Relaxed structures from a DFT study of the gas-phase ligand exchange MoO2I2 + AlH(CH3)2 → MoH(O)2I + Al(CH3)2I

They can include metastable forms and fragments. Learned potentials proposed many of the starting structures.

The products' complex (1 Al, 2 C, 7 H, 2 I, 1 Mo and 2 O atoms, singlet), relaxed in ωB97X-D3(BJ):
15
pbc="F F F"
Mo -0.53 1.79 1.551
I 1.188 3.611 2.199
I -2.067 0.989 -0.541
O 0.399 0.291 1.235
O -1.66 1.751 2.752
Al 0.138 -0.651 -0.291
C -0.563 -2.432 0.037
H -1.045 -2.849 -0.863
H -1.31 -2.432 0.848
H 0.241 -3.129 0.328
C 1.326 -0.092 -1.723
H 0.931 -0.378 -2.713
H 1.474 1.001 -1.731
H 2.322 -0.557 -1.625
H -0.845 3.086 0.536

The reactants' complex (1 Al, 2 C, 7 H, 2 I, 1 Mo and 2 O atoms, singlet), relaxed in ωB97X-D3(BJ):
15
pbc="F F F"
Mo 0.567 -1.926 -1.13
I 2.174 -0.808 -2.8
I -1.829 -2.574 -1.808
O 1.246 -3.444 -1.095
O 0.693 -1.31 0.48
Al -0.123 0.439 0.287
C 1.274 1.786 0.453
H 1.532 1.972 1.509
H 0.953 2.752 0.026
H 2.199 1.49 -0.069
C -1.831 0.425 1.221
H -1.698 0.547 2.31
H -2.48 1.251 0.883
H -2.385 -0.514 1.057
H -0.291 -0.087 -1.323
